Relaxed crystal structures

Mn2GeRuO6 (R3), relaxed in PBE+U:
{"group": "R3", "cell": {"a": 5.211, "c": 14.286}, "sites": [["Mn", "3a", 0, 0, 0.362], ["Mn", "3a", 0, 0, 0.6312], ["Ru", "3a", 0, 0, 0.154], ["Ge", "3a", 0, 0, 0.8391], ["O", "9b", 0.328, 0.0332, 0.2382], ["O", "9b", 0.6923, 0.9782, 0.7532]]}

Mn2GeIrO6 (R3), relaxed in r2SCAN+U:
{"group": "R3", "cell": {"a": 5.167, "c": 13.991}, "sites": [["Mn", "3a", 0, 0, 0.362], ["Mn", "3a", 0, 0, 0.6335], ["Ir", "3a", 0, 0, 0.1554], ["Ge", "3a", 0, 0, 0.84], ["O", "9b", 0.333, 0.0323, 0.24], ["O", "9b", 0.6986, 0.9855, 0.7536]]}

Mn2OsVO6 (P1), relaxed in r2SCAN+U:
{"group": "P1", "cell": {"a": 5.152, "b": 5.162, "c": 5.602, "alpha": 62.9, "beta": 89.83, "gamma": 60.1}, "sites": [["Mn", "1a", 0, 0, 0], ["Mn", "1a", 0.28, 0.4403, 0.8343], ["Os", "1a", 0.4872, 0.0321, 0.4506], ["V", "1a", 0.7869, 0.4078, 0.3853], ["O", "1a", 0.0883, 0.2148, 0.1971], ["O", "1a", 0.2024, 0.2088, 0.6537], ["O", "1a", 0.4104, 0.5075, 0.1875], ["O", "1a", 0.5953, 0.5444, 0.6558], ["O", "1a", 0.6868, 0.9084, 0.1839], ["O", "1a", 0.8655, 0.9202, 0.6658]]}

NiMn2OsO6 (P1), relaxed in r2SCAN+U:
{"group": "P1", "cell": {"a": 5.053, "b": 5.136, "c": 5.423, "alpha": 62.45, "beta": 89.47, "gamma": 61.66}, "sites": [["Mn", "1a", 0, 0, 0], ["Mn", "1a", 0.2844, 0.4363, 0.8683], ["Os", "1a", 0.4886, 0.0294, 0.4689], ["Ni", "1a", 0.7952, 0.4187, 0.3844], ["O", "1a", 0.1009, 0.225, 0.177], ["O", "1a", 0.2112, 0.2183, 0.6813], ["O", "1a", 0.4023, 0.5016, 0.1804], ["O", "1a", 0.558, 0.56, 0.671], ["O", "1a", 0.7003, 0.9023, 0.2022], ["O", "1a", 0.8697, 0.9221, 0.68]]}

MgMn2ReO6 (R3), relaxed in PBE+U:
{"group": "R3", "cell": {"a": 5.265, "c": 14.407}, "sites": [["Mn", "3a", 0, 0, 0.362], ["Mn", "3a", 0, 0, 0.6399], ["Mg", "3a", 0, 0, 0.1509], ["Re", "3a", 0, 0, 0.8465], ["O", "9b", 0.3383, 0.0438, 0.2485], ["O", "9b", 0.7081, 0.9991, 0.761]]}

Mn2GeTcO6 (R3), relaxed in r2SCAN+U:
{"group": "R3", "cell": {"a": 5.166, "c": 14.158}, "sites": [["Mn", "3a", 0, 0, 0.362], ["Mn", "3a", 0, 0, 0.6331], ["Tc", "3a", 0, 0, 0.1534], ["Ge", "3a", 0, 0, 0.8409], ["O", "9b", 0.3326, 0.0372, 0.2401], ["O", "9b", 0.6987, 0.9847, 0.7547]]}
